Relaxed structures from a DFT study of these cases:
- a top Hf atom (originally bonded to 6 O) carrying 4 HCOO (the surface has 4 H on its O atoms) on bare monoclinic HfO2(-111)
- a top Hf atom (originally bonded to 6 O) carrying 3 HCOO (the surface has 3 H on its O atoms) on bare monoclinic HfO2(-111)
- a top Hf atom (originally bonded to 6 O) on bare monoclinic HfO2(-111)

They can include metastable forms and reference structures, such as a clean host or a free molecule. Learned potentials proposed many of the starting structures, and made any amorphous part.

A slab (C4H8Hf36O80), relaxed in r2SCAN+rVV10 with the first 36 atoms held:
128
Lattice="11.8704 0 0 -4.9449 11.0328 0 0 0 27.5" pbc="T T F"
O 7.925 3.174 6
O 2.319 6.852 6
O -3.286 10.529 6
O 10.59 0.415 6.448
O 4.985 4.093 6.448
O -0.62 7.771 6.448
O 4.385 0.5 6.553
O -1.22 4.177 6.553
O 5.045 7.855 6.553
O 8.164 0.628 6.949
Hf 9.442 2.306 6.904
O 2.559 4.306 6.949
Hf 3.837 5.984 6.904
O -3.046 7.983 6.949
Hf -1.768 9.662 6.904
O 1.771 1.988 7.136
O 8.036 5.665 7.136
O 2.431 9.343 7.136
Hf 3.791 2.556 7.16
Hf -1.815 6.234 7.16
Hf 4.451 9.911 7.16
Hf 6.25 0.095 7.445
Hf 0.579 0.316 7.425
Hf 0.645 3.773 7.445
Hf 6.844 3.994 7.425
Hf 6.91 7.45 7.445
Hf 1.239 7.671 7.425
O 5.826 2.099 7.943
O 0.221 5.776 7.943
O 6.486 9.454 7.943
O -0.571 2.208 8.154
O 5.695 5.886 8.154
O 0.089 9.564 8.154
O 8.513 3.061 8.492
O 2.908 6.738 8.492
O -2.697 10.416 8.492
O 3.743 2.909 9.121
O -1.869 6.574 9.135
O 4.385 10.239 9.152
O 6.656 0.147 9.502
O 1.024 3.866 9.504
O 7.289 7.545 9.501
O 0.233 0.264 9.745
O 6.496 3.945 9.748
O 0.901 7.628 9.732
Hf 5.507 2.019 10.035
Hf -0.131 5.703 10.076
Hf 6.124 9.393 10.053
O 4.235 0.43 10.208
O -1.389 4.103 10.246
O 4.867 7.781 10.247
Hf -0.29 2.251 10.308
Hf 5.988 5.935 10.258
Hf 0.386 9.596 10.271
Hf -2.663 10.886 10.446
O 9.627 1.665 10.547
Hf 8.535 3.507 10.496
Hf 2.915 7.169 10.491
O 4.041 5.365 10.556
O -1.561 9.043 10.55
Hf 2.76 3.795 10.729
Hf 8.396 0.085 10.817
Hf -2.806 7.436 10.752
O 1.837 1.848 10.992
O 8.039 5.543 11.02
O 2.439 9.163 11.106
O 7.206 1.859 11.296
O 1.6 5.602 11.309
O -3.973 9.275 11.277
O 4.508 2.925 11.604
O -1.092 6.589 11.67
O 5.188 10.232 11.696
O -0.244 2.474 12.299
O 6.031 6.36 12.3
O 0.389 10 12.308
O 8.606 3.607 12.547
O -2.378 10.962 12.558
O 3.2 7.201 12.652
O 2.409 3.691 12.839
O -3.19 7.342 12.87
O 3.075 11 12.957
Hf 1.427 1.719 13.144
H 10.42 2.026 13.075
Hf 7.754 5.356 13.189
Hf 2.131 9.057 13.235
Hf -3.619 9.35 13.31
Hf 7.621 2.047 13.434
Hf 1.969 5.643 13.508
O 5.632 1.429 13.636
Hf 4.459 3.202 13.56
O 0.854 7.493 13.585
O 0.294 0.071 13.707
O 9.763 1.606 13.738
O 6.42 3.812 13.744
Hf -1.162 6.96 13.725
Hf 5 7.125 13.802
O 6.375 8.728 13.844
Hf 5.165 10.52 13.761
Hf -0.62 10.882 13.772
O 0.017 5.131 13.973
O 4.011 5.245 14.135
O -1.747 9.063 14.173
O 3.248 1.656 14.317
O -2.383 5.371 14.266
O 3.902 8.927 14.325
O 0.617 2.674 14.818
O 6.592 6.232 14.9
O 0.998 9.992 14.862
Hf -1.103 3.947 15.18
O 8.555 3.261 15.401
H 6.342 5.445 15.396
H 1.523 10.615 15.384
O 7.493 1.369 15.622
H 1.035 2.453 15.655
O 1.997 5.847 15.672
O 5.388 11.018 15.887
O -1.128 7.024 15.97
C 8.086 2.344 16.138
O 10.667 2.126 16.554
O 0.467 4.501 16.643
C 10.665 0.879 16.706
C 1.409 5.331 16.652
O -1.92 5.109 16.825
C -1.739 6.355 16.836
H 8.18 2.422 17.227
H 1.777 5.629 17.647
H 10.972 0.519 17.703
H -2.15 6.896 17.701

A slab (C4H8Hf36O80), relaxed in r2SCAN+rVV10 with the first 36 atoms held:
128
Lattice="11.8704 0 0 -4.9449 11.0328 0 0 0 27.5" pbc="T T F"
O 7.925 3.174 6
O 2.319 6.852 6
O -3.286 10.529 6
O 10.59 0.415 6.448
O 4.985 4.093 6.448
O -0.62 7.771 6.448
O 4.385 0.5 6.553
O -1.22 4.177 6.553
O 5.045 7.855 6.553
O 8.164 0.628 6.949
Hf 9.442 2.306 6.904
O 2.559 4.306 6.949
Hf 3.837 5.984 6.904
O -3.046 7.983 6.949
Hf -1.768 9.662 6.904
O 1.771 1.988 7.136
O 8.036 5.665 7.136
O 2.431 9.343 7.136
Hf 3.791 2.556 7.16
Hf -1.815 6.234 7.16
Hf 4.451 9.911 7.16
Hf 6.25 0.095 7.445
Hf 0.579 0.316 7.425
Hf 0.645 3.773 7.445
Hf 6.844 3.994 7.425
Hf 6.91 7.45 7.445
Hf 1.239 7.671 7.425
O 5.826 2.099 7.943
O 0.221 5.776 7.943
O 6.486 9.454 7.943
O -0.571 2.208 8.154
O 5.695 5.886 8.154
O 0.089 9.564 8.154
O 8.513 3.061 8.492
O 2.908 6.738 8.492
O -2.697 10.416 8.492
O 3.734 2.899 9.124
O -1.871 6.571 9.134
O 4.386 10.242 9.149
O 6.651 0.149 9.505
O 1.027 3.857 9.497
O 7.289 7.544 9.503
O 0.235 0.267 9.726
O 6.49 3.944 9.749
O 0.898 7.628 9.732
Hf 5.513 2.02 10.04
Hf -0.133 5.705 10.077
Hf 6.116 9.391 10.057
O 4.23 0.432 10.212
O -1.379 4.095 10.242
O 4.864 7.779 10.238
Hf -0.295 2.241 10.254
Hf 5.988 5.936 10.262
Hf 0.385 9.597 10.272
Hf -2.663 10.884 10.447
O 9.644 1.664 10.539
Hf 8.532 3.507 10.506
Hf 2.913 7.17 10.493
O -1.566 9.045 10.545
O 4.042 5.361 10.561
Hf 2.762 3.798 10.733
Hf 8.397 0.087 10.819
Hf -2.809 7.437 10.753
O 1.774 1.857 11.025
O 8.034 5.538 11.019
O 2.441 9.164 11.092
O 7.224 1.873 11.288
O 1.599 5.596 11.304
O -3.973 9.286 11.273
O 4.488 2.906 11.605
O -1.091 6.59 11.666
O 5.192 10.235 11.696
O -0.293 2.458 12.322
O 6.035 6.389 12.3
O 0.391 9.987 12.31
O 8.663 3.61 12.548
O 3.198 7.21 12.647
O -2.346 10.967 12.557
H 10.741 2.198 12.839
O 2.396 3.682 12.842
O -3.187 7.35 12.858
O 3.056 10.998 12.929
Hf 1.493 1.702 13.169
Hf 7.75 5.343 13.188
Hf 2.148 9.053 13.23
Hf -3.621 9.35 13.31
Hf 7.68 2.04 13.456
Hf 1.966 5.642 13.512
O 0.3 0.092 13.647
Hf 4.485 3.214 13.561
O 6.426 3.816 13.642
O 0.86 7.484 13.596
O 5.641 1.43 13.655
Hf -1.159 6.956 13.728
O 9.714 1.591 13.816
Hf 5.012 7.146 13.811
Hf 5.16 10.611 13.773
Hf -0.592 10.881 13.781
O 6.412 8.744 13.933
O -0.002 5.107 13.957
O 4.016 5.256 14.097
O -1.755 9.062 14.187
O 3.251 1.654 14.33
O -2.402 5.398 14.281
O 3.917 8.949 14.307
O 0.588 2.63 14.801
O 6.606 6.214 14.892
O 1.017 9.982 14.865
Hf -1.144 3.902 15.144
O 8.506 3.298 15.393
H 7.127 6.829 15.416
H 1.534 10.606 15.394
O 7.427 1.425 15.675
H 0.978 2.42 15.655
O 1.991 5.78 15.667
O 5.47 10.992 15.924
O -1.098 7.014 15.975
C 8.014 2.417 16.161
O 10.611 2.134 16.556
O 0.457 4.427 16.62
C 1.41 5.241 16.641
C 10.595 0.891 16.748
O -1.898 5.088 16.809
C -1.683 6.327 16.846
H 8.094 2.544 17.247
H 1.798 5.507 17.637
H -2.042 6.851 17.746
H 10.751 0.572 17.794

A slab (C4H8Hf36O80), relaxed in r2SCAN+rVV10 with the first 36 atoms held:
128
Lattice="11.8704 0 0 -4.9449 11.0328 0 0 0 27.5" pbc="T T F"
O 7.925 3.174 6
O 2.319 6.852 6
O -3.286 10.529 6
O 10.59 0.415 6.448
O 4.985 4.093 6.448
O -0.62 7.771 6.448
O 4.385 0.5 6.553
O -1.22 4.177 6.553
O 5.045 7.855 6.553
O 8.164 0.628 6.949
Hf 9.442 2.306 6.904
O 2.559 4.306 6.949
Hf 3.837 5.984 6.904
O -3.046 7.983 6.949
Hf -1.768 9.662 6.904
O 1.771 1.988 7.136
O 8.036 5.665 7.136
O 2.431 9.343 7.136
Hf 3.791 2.556 7.16
Hf -1.815 6.234 7.16
Hf 4.451 9.911 7.16
Hf 6.25 0.095 7.445
Hf 0.579 0.316 7.425
Hf 0.645 3.773 7.445
Hf 6.844 3.994 7.425
Hf 6.91 7.45 7.445
Hf 1.239 7.671 7.425
O 5.826 2.099 7.943
O 0.221 5.776 7.943
O 6.486 9.454 7.943
O -0.571 2.208 8.154
O 5.695 5.886 8.154
O 0.089 9.564 8.154
O 8.513 3.061 8.492
O 2.908 6.738 8.492
O -2.697 10.416 8.492
O 3.726 2.9 9.131
O -1.871 6.566 9.134
O 4.386 10.227 9.134
O 6.633 0.152 9.497
O 1.03 3.855 9.5
O 7.299 7.536 9.503
O 0.24 0.271 9.721
O 6.495 3.951 9.743
O 0.889 7.621 9.726
Hf 5.504 2.028 10.042
Hf 6.137 9.374 10.024
Hf -0.13 5.703 10.075
O 4.218 0.442 10.215
O 4.881 7.775 10.248
Hf -0.299 2.243 10.26
O -1.375 4.087 10.258
Hf 5.995 5.926 10.277
Hf 0.371 9.589 10.27
O 9.637 1.657 10.529
Hf 8.528 3.502 10.516
Hf 2.919 7.168 10.486
Hf -2.673 10.905 10.464
O 4.048 5.359 10.565
O -1.576 9.053 10.563
Hf 8.358 0.104 10.764
Hf 2.757 3.793 10.754
Hf -2.804 7.431 10.76
O 8.057 5.522 11.044
O 1.744 1.875 11.073
O 2.436 9.154 11.059
O 7.218 1.891 11.268
O 1.616 5.603 11.298
O -3.981 9.294 11.278
O 4.506 2.929 11.62
O 5.19 10.246 11.628
O -1.091 6.578 11.656
O -0.337 2.408 12.341
O 6.067 6.34 12.317
O 0.394 10.025 12.289
O 8.684 3.571 12.582
O 3.251 7.226 12.645
O -2.385 10.995 12.576
O 3.028 10.985 12.828
H 10.724 2.255 12.89
O 2.387 3.697 12.868
O -3.169 7.353 12.862
Hf 7.82 5.336 13.237
Hf 2.154 9.073 13.203
Hf 1.443 1.748 13.268
Hf -3.601 9.36 13.317
Hf 7.718 2.001 13.503
Hf 2.007 5.677 13.498
O 0.869 7.527 13.459
Hf 4.523 3.207 13.58
Hf 5.164 10.522 13.595
O 5.675 1.428 13.655
Hf -1.126 7.008 13.714
O 0.295 0.074 13.762
O 6.494 3.803 13.789
Hf 5.042 7.125 13.809
O 6.407 8.714 13.841
Hf -0.593 10.902 13.767
O 9.651 1.375 13.974
O 0.095 5.206 14.025
O 4.055 5.231 14.114
O -1.725 9.087 14.147
O 3.275 1.675 14.315
O -2.333 5.447 14.343
O 3.932 8.988 14.306
O 1.027 9.986 14.839
O 0.48 2.688 14.877
O 6.624 6.234 14.914
Hf -0.969 4.173 15.431
H 6.379 5.46 15.433
H 1.53 10.576 15.415
O 8.811 3.305 15.504
O 2.145 6.192 15.594
O 7.463 1.596 15.71
H 0.669 2.158 15.72
O -0.942 7.215 15.913
C 8.244 2.435 16.225
C 1.582 5.745 16.626
O 0.677 4.884 16.689
C -1.584 6.693 16.862
O -1.83 5.471 16.979
O 0.726 1.466 17.124
O -1.041 2.848 17.139
H 8.431 2.423 17.304
H 1.945 6.147 17.584
C -0.261 1.979 17.661
H -1.945 7.359 17.659
H -0.534 1.671 18.686

A slab (C4H8Hf36O80), relaxed in r2SCAN+rVV10 with the first 36 atoms held:
128
Lattice="11.8704 0 0 -4.9449 11.0328 0 0 0 27.5" pbc="T T F"
O 7.925 3.174 6
O 2.319 6.852 6
O -3.286 10.529 6
O 10.59 0.415 6.448
O 4.985 4.093 6.448
O -0.62 7.771 6.448
O 4.385 0.5 6.553
O -1.22 4.177 6.553
O 5.045 7.855 6.553
O 8.164 0.628 6.949
Hf 9.442 2.306 6.904
O 2.559 4.306 6.949
Hf 3.837 5.984 6.904
O -3.046 7.983 6.949
Hf -1.768 9.662 6.904
O 1.771 1.988 7.136
O 8.036 5.665 7.136
O 2.431 9.343 7.136
Hf 3.791 2.556 7.16
Hf -1.815 6.234 7.16
Hf 4.451 9.911 7.16
Hf 6.25 0.095 7.445
Hf 0.579 0.316 7.425
Hf 0.645 3.773 7.445
Hf 6.844 3.994 7.425
Hf 6.91 7.45 7.445
Hf 1.239 7.671 7.425
O 5.826 2.099 7.943
O 0.221 5.776 7.943
O 6.486 9.454 7.943
O -0.571 2.208 8.154
O 5.695 5.886 8.154
O 0.089 9.564 8.154
O 8.513 3.061 8.492
O 2.908 6.738 8.492
O -2.697 10.416 8.492
O 3.743 2.919 9.126
O -1.868 6.573 9.131
O 4.383 10.227 9.14
O 6.644 0.156 9.497
O 1.026 3.866 9.507
O 7.298 7.537 9.498
O 0.232 0.267 9.74
O 6.501 3.949 9.747
O 0.893 7.626 9.727
Hf 5.498 2.029 10.038
Hf 6.145 9.375 10.014
Hf -0.126 5.698 10.065
O 4.22 0.44 10.189
Hf -0.291 2.25 10.326
O -1.383 4.093 10.255
Hf 5.994 5.922 10.279
O 4.886 7.774 10.252
Hf 0.371 9.594 10.268
O 9.621 1.652 10.536
Hf 8.537 3.504 10.514
Hf 2.923 7.173 10.482
Hf -2.673 10.913 10.458
O 4.049 5.364 10.569
O -1.568 9.051 10.587
Hf 2.757 3.785 10.746
Hf -2.809 7.431 10.747
Hf 8.356 0.103 10.77
O 1.822 1.866 11.018
O 8.057 5.53 11.044
O 2.434 9.162 11.075
O 7.205 1.884 11.287
O 1.619 5.61 11.293
O -3.985 9.287 11.271
O 4.516 2.929 11.626
O -1.103 6.565 11.648
O 5.178 10.216 11.635
O -0.285 2.416 12.32
O 6.06 6.307 12.331
O 0.414 10.096 12.272
O 8.655 3.592 12.592
O 3.252 7.232 12.641
O -2.426 10.997 12.58
O 2.386 3.702 12.861
O -3.178 7.354 12.854
O 3.054 10.99 12.885
Hf 1.357 1.777 13.246
Hf 2.135 9.088 13.21
H 10.41 1.98 13.324
Hf 7.825 5.351 13.251
Hf -3.611 9.366 13.302
O 0.856 7.539 13.382
Hf 7.643 2.028 13.466
Hf 2.008 5.685 13.458
Hf 4.49 3.202 13.586
Hf 5.167 10.446 13.578
O 5.67 1.422 13.669
Hf -1.132 7.02 13.671
Hf -0.629 10.917 13.749
O 0.263 0.053 13.808
O 9.726 1.433 13.824
O 6.489 3.798 13.825
Hf 5.02 7.094 13.813
O 6.382 8.697 13.792
O 0.112 5.247 14.029
O 4.039 5.22 14.12
O -1.746 9.086 14.137
O 3.264 1.687 14.304
O 3.929 8.962 14.313
O -2.321 5.502 14.392
O 0.902 9.896 14.843
O 0.462 2.72 14.917
O 6.619 6.239 14.926
H 0.585 9.176 15.408
O 9.007 3.311 15.537
Hf -0.892 4.273 15.496
H 6.392 5.469 15.46
O 2.199 6.376 15.523
O 7.651 1.592 15.643
H 0.73 2.254 15.774
O -0.737 7.362 15.88
C 8.453 2.382 16.193
C 1.714 5.885 16.576
O 0.846 4.989 16.664
C -1.352 6.878 16.87
O -1.661 5.673 17.005
O 0.886 1.688 17.24
H 8.678 2.275 17.259
O -0.896 3.05 17.279
H 2.112 6.283 17.522
H -1.623 7.564 17.686
C -0.069 2.228 17.806
H -0.269 1.991 18.866

A slab (C4H8Hf36O80), relaxed in r2SCAN+rVV10 with the first 36 atoms held:
128
Lattice="11.8704 0 0 -4.9449 11.0328 0 0 0 27.5" pbc="T T F"
O 7.925 3.174 6
O 2.319 6.852 6
O -3.286 10.529 6
O 10.59 0.415 6.448
O 4.985 4.093 6.448
O -0.62 7.771 6.448
O 4.385 0.5 6.553
O -1.22 4.177 6.553
O 5.045 7.855 6.553
O 8.164 0.628 6.949
Hf 9.442 2.306 6.904
O 2.559 4.306 6.949
Hf 3.837 5.984 6.904
O -3.046 7.983 6.949
Hf -1.768 9.662 6.904
O 1.771 1.988 7.136
O 8.036 5.665 7.136
O 2.431 9.343 7.136
Hf 3.791 2.556 7.16
Hf -1.815 6.234 7.16
Hf 4.451 9.911 7.16
Hf 6.25 0.095 7.445
Hf 0.579 0.316 7.425
Hf 0.645 3.773 7.445
Hf 6.844 3.994 7.425
Hf 6.91 7.45 7.445
Hf 1.239 7.671 7.425
O 5.826 2.099 7.943
O 0.221 5.776 7.943
O 6.486 9.454 7.943
O -0.571 2.208 8.154
O 5.695 5.886 8.154
O 0.089 9.564 8.154
O 8.513 3.061 8.492
O 2.908 6.738 8.492
O -2.697 10.416 8.492
O 3.739 2.909 9.108
O -1.885 6.56 9.138
O 4.386 10.25 9.143
O 6.641 0.148 9.51
O 1.031 3.853 9.504
O 7.307 7.54 9.506
O 0.225 0.264 9.749
O 6.514 3.969 9.739
O 0.889 7.625 9.715
Hf -0.116 5.698 10.043
Hf 5.483 2.036 10.061
Hf 6.123 9.387 10.056
O 4.224 0.413 10.221
O -1.386 4.1 10.241
O 4.858 7.789 10.172
Hf -0.295 2.261 10.308
Hf 5.999 5.948 10.271
Hf 0.368 9.599 10.271
Hf -2.677 10.861 10.448
O 9.648 1.669 10.547
Hf 8.531 3.508 10.486
Hf 2.918 7.202 10.468
O -1.59 9.033 10.501
O 4.073 5.385 10.606
Hf 2.822 3.783 10.731
Hf 8.389 0.084 10.789
Hf -2.8 7.448 10.785
O 1.781 1.833 11.02
O 8.053 5.537 11.091
O 2.385 9.181 11.073
O 7.248 1.906 11.25
O 1.633 5.612 11.279
O -4 9.266 11.311
O 4.455 2.844 11.582
O -1.072 6.598 11.613
O 5.148 10.198 11.693
O 6.126 6.607 12.265
O -0.237 2.642 12.368
O 0.276 9.867 12.359
O -2.358 10.92 12.549
O 8.83 3.598 12.595
O 3.182 7.291 12.589
O 2.467 3.684 12.82
O 2.958 10.974 12.875
O -3.015 7.456 12.99
Hf 1.518 1.726 13.111
O 6.393 3.881 13.153
Hf 7.713 5.383 13.215
Hf 2.08 9.056 13.229
Hf 7.551 2.01 13.381
Hf 1.997 5.631 13.399
Hf -3.71 9.414 13.374
O 0.231 0.185 13.57
O 5.614 1.481 13.645
O 0.009 4.977 13.585
O 9.579 1.544 13.697
Hf 4.473 3.323 13.734
Hf -1.059 6.655 13.68
Hf 5.092 10.608 13.749
Hf 4.986 7.217 13.76
O 0.903 7.395 13.759
Hf -0.619 10.992 13.791
Hf -1.389 3.385 13.929
O 3.977 5.427 14.037
O 6.37 8.82 13.982
O 3.21 1.669 14.266
O 9.488 5.229 14.273
O 3.862 8.985 14.315
O -2.084 9.667 14.713
O 6.495 6.132 14.836
O 0.764 2.782 14.875
O 0.937 10.005 14.852
O 7.895 3.262 15.208
H 6.163 5.349 15.318
O 1.914 4.626 15.413
H -1.83 8.972 15.369
H 1.465 10.594 15.418
O 7.456 1.161 15.597
O 5.07 3.501 15.665
C 1.277 3.608 15.714
O -1.305 7.443 15.666
O 10.406 0.207 15.818
C 7.58 2.336 16.018
O 10.399 2.48 15.958
H 4.442 3.862 16.296
C 10.409 1.31 16.425
O -0.602 5.559 16.644
C -1.062 6.683 16.701
H 1.121 3.382 16.775
H 7.436 2.576 17.076
H 10.42 1.247 17.525
H -1.311 7.158 17.665
